Relaxed surfaces of Ca2Rh2Sb (C2/c)

Miller indices refer to the conventional cell with roughly a = 10.0 Å, b = 5.7 Å, c = 8.0 Å, beta = 103.0°. A slab's termination, or an adsorbate's site, needn't be the most stable one. Unless it was free, the lattice is the bulk crystal's, which may come from another functional.

A (11-1) slab (8 Ca, 8 Rh and 4 Sb atoms), relaxed in r2SCAN:
20
Lattice="5.7303 0 0 1.3598 8.736 0 0 0 22.7083" pbc="T T F"
Sb 3.515 5.715 7.557
Ca 3.391 2.431 7.686
Rh 3.673 8.191 8.288
Ca 6.404 7.084 8.383
Rh 5.102 4.354 9.135
Rh 1.951 4.359 9.193
Ca 0.634 1.544 9.776
Rh 3.584 0.563 10.142
Ca 3.567 6.505 10.722
Sb 3.569 3.094 10.822
Sb 6.42 7.94 11.887
Ca 6.422 4.529 11.987
Rh 5.045 1.735 12.566
Ca 2.264 0.754 12.932
Rh 2.308 6.675 13.516
Rh 4.887 6.68 13.573
Ca 3.585 3.95 14.325
Rh 0.585 2.843 14.42
Ca 6.598 8.603 15.022
Sb 6.474 5.319 15.151

A (11-1) slab with H added as an adsorbate (16 Ca, 1 H, 16 Rh and 8 Sb atoms), relaxed in r2SCAN with the first 20 atoms held:
41
Lattice="-4.3705 8.736 0 -7.0901 -8.736 0 0 0 22.7083" pbc="T T F"
Sb -9.305 -3.021 6.307
Sb -3.575 -3.021 6.307
Ca -8.07 2.431 6.436
Ca -2.339 2.431 6.436
Rh -9.147 -0.545 7.038
Rh -3.417 -0.545 7.038
Ca -6.416 -1.652 7.133
Ca -5.056 7.084 7.133
Rh -7.718 -4.382 7.885
Rh -5.139 -4.377 7.943
Rh -6.358 4.354 7.885
Rh -3.78 4.359 7.943
Ca -6.456 -7.192 8.526
Ca -5.096 1.544 8.526
Rh -7.877 0.563 8.892
Rh -2.146 0.563 8.892
Ca -9.254 -2.231 9.472
Ca -3.524 -2.231 9.472
Sb -7.891 3.094 9.572
Sb -2.161 3.094 9.572
Sb -6.409 -0.789 10.623
Sb -5.012 7.936 10.615
Ca -6.411 -4.229 10.736
Ca -5.02 4.505 10.737
Rh -7.773 -7.01 11.312
Rh -6.418 1.741 11.318
Ca -3.457 0.693 11.687
Ca -9.187 0.76 11.658
Rh -7.925 -2.08 12.308
Rh -4.885 -2.066 12.324
Rh -3.425 6.642 12.257
Rh -2.077 -2.072 12.397
Ca -2.138 3.879 13.062
Ca -7.863 3.994 13.097
Rh -6.483 -5.916 13.162
Rh -5.123 2.812 13.166
H -3.5 -2.26 13.346
Ca -6.291 -0.103 13.777
Ca -0.425 -0.131 13.779
Sb -6.431 -3.456 13.938
Sb -4.876 5.258 13.944

A (11-1) slab with H added as an adsorbate (16 Ca, 1 H, 16 Rh and 8 Sb atoms), relaxed in r2SCAN with the first 20 atoms held:
41
Lattice="-4.3705 8.736 0 -7.0901 -8.736 0 0 0 22.7083" pbc="T T F"
Sb -9.305 -3.021 6.307
Sb -3.575 -3.021 6.307
Ca -8.07 2.431 6.436
Ca -2.339 2.431 6.436
Rh -9.147 -0.545 7.038
Rh -3.417 -0.545 7.038
Ca -6.416 -1.652 7.133
Ca -5.056 7.084 7.133
Rh -7.718 -4.382 7.885
Rh -5.139 -4.377 7.943
Rh -6.358 4.354 7.885
Rh -3.78 4.359 7.943
Ca -6.456 -7.192 8.526
Ca -5.096 1.544 8.526
Rh -7.877 0.563 8.892
Rh -2.146 0.563 8.892
Ca -9.254 -2.231 9.472
Ca -3.524 -2.231 9.472
Sb -7.891 3.094 9.572
Sb -2.161 3.094 9.572
Sb -6.408 -0.784 10.648
Sb -0.664 -0.79 10.622
Ca -6.407 -4.206 10.73
Ca -5.051 4.52 10.729
Rh -7.769 -6.999 11.309
Rh -6.432 1.744 11.311
Ca -9.197 0.732 11.691
Ca -3.479 0.742 11.701
Rh -4.809 -2.106 12.232
Rh -3.442 6.651 12.246
Rh -7.949 -2.071 12.312
Rh -2.237 -2.035 12.267
Ca -7.9 3.908 13.039
Ca -2.174 3.918 13.095
Rh -6.511 -5.908 13.17
Rh -4.981 2.739 13.343
Ca -0.514 -0.175 13.759
Ca -6.157 -0.118 13.762
H -4.307 1.273 13.841
Sb -5.085 5.277 13.834
Sb -6.373 -3.426 13.892

A (11-1) slab with H added as an adsorbate (16 Ca, 1 H, 16 Rh and 8 Sb atoms), relaxed in r2SCAN with the first 20 atoms held:
41
Lattice="-4.3705 8.736 0 -7.0901 -8.736 0 0 0 22.7083" pbc="T T F"
Sb -9.305 -3.021 6.307
Sb -3.575 -3.021 6.307
Ca -8.07 2.431 6.436
Ca -2.339 2.431 6.436
Rh -9.147 -0.545 7.038
Rh -3.417 -0.545 7.038
Ca -6.416 -1.652 7.133
Ca -5.056 7.084 7.133
Rh -7.718 -4.382 7.885
Rh -5.139 -4.377 7.943
Rh -6.358 4.354 7.885
Rh -3.78 4.359 7.943
Ca -6.456 -7.192 8.526
Ca -5.096 1.544 8.526
Rh -7.877 0.563 8.892
Rh -2.146 0.563 8.892
Ca -9.254 -2.231 9.472
Ca -3.524 -2.231 9.472
Sb -7.891 3.094 9.572
Sb -2.161 3.094 9.572
Sb -6.386 -0.783 10.632
Sb -0.681 -0.79 10.633
Ca -6.39 -4.207 10.731
Ca -5.062 4.529 10.714
Rh -7.79 -7.003 11.315
Rh -6.432 1.742 11.316
Ca -9.191 0.759 11.687
Ca -3.501 0.774 11.724
Rh -4.763 -2.065 12.248
Rh -3.401 6.697 12.243
Rh -7.917 -2.056 12.303
Rh -2.195 -2.068 12.317
Ca -7.904 3.946 13.128
Ca -2.088 3.97 13.097
Rh -6.533 -5.893 13.168
Rh -5.321 2.775 13.342
Ca -6.249 -0.206 13.822
Ca -0.498 -0.148 13.768
Sb -4.93 5.291 13.844
Sb -6.331 -3.413 13.9
H -6.626 2.059 14.094

A (11-1) slab with S added as an adsorbate (16 Ca, 16 Rh, 1 S and 8 Sb atoms), relaxed in r2SCAN with the first 20 atoms held:
41
Lattice="-4.3705 8.736 0 -7.0901 -8.736 0 0 0 22.7083" pbc="T T F"
Sb -9.305 -3.021 6.307
Sb -3.575 -3.021 6.307
Ca -8.07 2.431 6.436
Ca -2.339 2.431 6.436
Rh -9.147 -0.545 7.038
Rh -3.417 -0.545 7.038
Ca -6.416 -1.652 7.133
Ca -5.056 7.084 7.133
Rh -7.718 -4.382 7.885
Rh -5.139 -4.377 7.943
Rh -6.358 4.354 7.885
Rh -3.78 4.359 7.943
Ca -6.456 -7.192 8.526
Ca -5.096 1.544 8.526
Rh -7.877 0.563 8.892
Rh -2.146 0.563 8.892
Ca -9.254 -2.231 9.472
Ca -3.524 -2.231 9.472
Sb -7.891 3.094 9.572
Sb -2.161 3.094 9.572
Sb -6.359 -0.772 10.632
Ca -6.398 -4.198 10.736
Sb -0.717 -0.724 10.706
Ca -5.066 4.557 10.723
Rh -6.344 1.763 11.264
Rh -7.805 -6.916 11.359
Ca -9.203 0.775 11.566
Ca -3.466 0.696 11.839
Rh -7.996 -2.034 12.218
Rh -3.478 6.636 12.204
Rh -4.827 -2.092 12.263
Rh -2.252 -2.078 12.314
Ca -2.214 3.935 13.05
Rh -5.141 2.86 13.154
Ca -7.905 3.828 13.185
Rh -6.38 -5.881 13.304
Sb -6.49 -3.379 13.829
Ca -6.694 0.063 13.794
Sb -5.045 5.339 13.89
Ca -4.422 8.616 13.893
S -9.152 1.383 14.262

A (11-1) slab (16 Ca, 16 Rh and 8 Sb atoms), relaxed in r2SCAN with the first 20 atoms held:
40
Lattice="-4.3705 8.736 0 -7.0901 -8.736 0 0 0 22.7083" pbc="T T F"
Sb -9.305 -3.021 6.307
Sb -3.575 -3.021 6.307
Ca -8.07 2.431 6.436
Ca -2.339 2.431 6.436
Rh -9.147 -0.545 7.038
Rh -3.417 -0.545 7.038
Ca -6.416 -1.652 7.133
Ca -5.056 7.084 7.133
Rh -7.718 -4.382 7.885
Rh -5.139 -4.377 7.943
Rh -6.358 4.354 7.885
Rh -3.78 4.359 7.943
Ca -6.456 -7.192 8.526
Ca -5.096 1.544 8.526
Rh -7.877 0.563 8.892
Rh -2.146 0.563 8.892
Ca -9.254 -2.231 9.472
Ca -3.524 -2.231 9.472
Sb -7.891 3.094 9.572
Sb -2.161 3.094 9.572
Sb -6.402 -0.794 10.641
Sb -0.672 -0.793 10.639
Ca -6.396 -4.207 10.736
Ca -5.04 4.529 10.739
Rh -7.778 -6.996 11.317
Rh -6.423 1.737 11.322
Ca -9.197 0.752 11.681
Ca -3.469 0.757 11.688
Rh -7.936 -2.055 12.327
Rh -4.785 -2.066 12.264
Rh -2.206 -2.054 12.326
Rh -3.426 6.674 12.267
Ca -7.876 3.949 13.08
Ca -2.147 3.95 13.083
Rh -6.503 -5.897 13.172
Rh -5.151 2.846 13.174
Ca -6.216 -0.131 13.778
Ca -0.493 -0.131 13.773
Sb -6.348 -3.418 13.9
Sb -4.989 5.321 13.904

A (11-1) slab with C added as an adsorbate (1 C, 16 Ca, 16 Rh and 8 Sb atoms), relaxed in r2SCAN with the first 20 atoms held:
41
Lattice="-4.3705 8.736 0 -7.0901 -8.736 0 0 0 22.7083" pbc="T T F"
Sb -9.305 -3.021 6.307
Sb -3.575 -3.021 6.307
Ca -8.07 2.431 6.436
Ca -2.339 2.431 6.436
Rh -9.147 -0.545 7.038
Rh -3.417 -0.545 7.038
Ca -6.416 -1.652 7.133
Ca -5.056 7.084 7.133
Rh -7.718 -4.382 7.885
Rh -5.139 -4.377 7.943
Rh -6.358 4.354 7.885
Rh -3.78 4.359 7.943
Ca -6.456 -7.192 8.526
Ca -5.096 1.544 8.526
Rh -7.877 0.563 8.892
Rh -2.146 0.563 8.892
Ca -9.254 -2.231 9.472
Ca -3.524 -2.231 9.472
Sb -7.891 3.094 9.572
Sb -2.161 3.094 9.572
Sb -6.433 -0.792 10.644
Sb -4.994 7.948 10.618
Ca -6.424 -4.281 10.728
Ca -5.018 4.484 10.73
Rh -7.75 -7.009 11.307
Rh -6.425 1.729 11.304
Ca -3.458 0.826 11.636
Ca -9.162 0.743 11.734
Rh -3.415 6.685 12.304
Rh -7.881 -2.075 12.375
Rh -4.902 -2.116 12.383
Rh -2.052 -2.044 12.467
Ca -2.134 3.918 13.042
Rh -6.491 -5.966 13.197
C -3.511 -1.2 13.185
Rh -5.124 2.858 13.151
Ca -7.829 3.968 13.152
Ca -6.017 0.012 13.84
Ca -0.504 -0.029 13.836
Sb -6.451 -3.525 14.005
Sb -4.827 5.28 14.016

A (11-1) slab with C added as an adsorbate (1 C, 16 Ca, 16 Rh and 8 Sb atoms), relaxed in r2SCAN with the first 20 atoms held:
41
Lattice="-4.3705 8.736 0 -7.0901 -8.736 0 0 0 22.7083" pbc="T T F"
Sb -9.305 -3.021 6.307
Sb -3.575 -3.021 6.307
Ca -8.07 2.431 6.436
Ca -2.339 2.431 6.436
Rh -9.147 -0.545 7.038
Rh -3.417 -0.545 7.038
Ca -6.416 -1.652 7.133
Ca -5.056 7.084 7.133
Rh -7.718 -4.382 7.885
Rh -5.139 -4.377 7.943
Rh -6.358 4.354 7.885
Rh -3.78 4.359 7.943
Ca -6.456 -7.192 8.526
Ca -5.096 1.544 8.526
Rh -7.877 0.563 8.892
Rh -2.146 0.563 8.892
Ca -9.254 -2.231 9.472
Ca -3.524 -2.231 9.472
Sb -7.891 3.094 9.572
Sb -2.161 3.094 9.572
Ca -6.389 -4.158 10.723
Sb -6.402 -0.772 10.674
Sb -0.723 -0.739 10.692
Ca -5.075 4.551 10.734
Rh -6.387 1.759 11.295
Rh -7.847 -6.918 11.37
Ca -9.271 0.735 11.438
Ca -3.528 0.686 11.894
Rh -3.471 6.64 12.225
Rh -7.976 -2.079 12.28
Rh -4.836 -2.087 12.253
Rh -2.25 -2.058 12.306
Ca -7.902 3.888 13.119
Ca -2.237 3.972 13.084
Rh -5.198 2.879 13.189
Rh -6.358 -5.96 13.273
C -9.417 1.69 13.747
Ca -0.115 -0.071 13.834
Ca -7.031 0.161 13.789
Sb -5.056 5.364 13.896
Sb -6.41 -3.342 13.95

A (11-1) slab with O added as an adsorbate (16 Ca, 1 O, 16 Rh and 8 Sb atoms), relaxed in r2SCAN with the first 20 atoms held:
41
Lattice="-4.3705 8.736 0 -7.0901 -8.736 0 0 0 22.7083" pbc="T T F"
Sb -9.305 -3.021 6.307
Sb -3.575 -3.021 6.307
Ca -8.07 2.431 6.436
Ca -2.339 2.431 6.436
Rh -9.147 -0.545 7.038
Rh -3.417 -0.545 7.038
Ca -6.416 -1.652 7.133
Ca -5.056 7.084 7.133
Rh -7.718 -4.382 7.885
Rh -5.139 -4.377 7.943
Rh -6.358 4.354 7.885
Rh -3.78 4.359 7.943
Ca -6.456 -7.192 8.526
Ca -5.096 1.544 8.526
Rh -7.877 0.563 8.892
Rh -2.146 0.563 8.892
Ca -9.254 -2.231 9.472
Ca -3.524 -2.231 9.472
Sb -7.891 3.094 9.572
Sb -2.161 3.094 9.572
Ca -6.448 -4.181 10.726
Sb -0.661 -0.766 10.673
Ca -5.034 4.538 10.748
Sb -6.481 -0.716 10.755
Rh -7.708 -6.966 11.266
Rh -6.459 1.814 11.367
Ca -3.528 0.835 11.458
Ca -9.234 0.64 11.961
Rh -4.866 -2.097 12.23
Rh -3.501 6.599 12.234
Rh -8.03 -2.137 12.276
Rh -2.307 -2.017 12.262
Ca -7.937 3.943 13.034
Ca -2.225 3.756 13.105
Rh -6.547 -5.869 13.188
Rh -4.944 2.886 13.27
O -3.424 1.27 13.652
Ca -1.397 0.23 13.776
Sb -6.447 -3.385 13.887
Ca -5.306 0.034 13.918
Sb -5.152 5.366 13.855
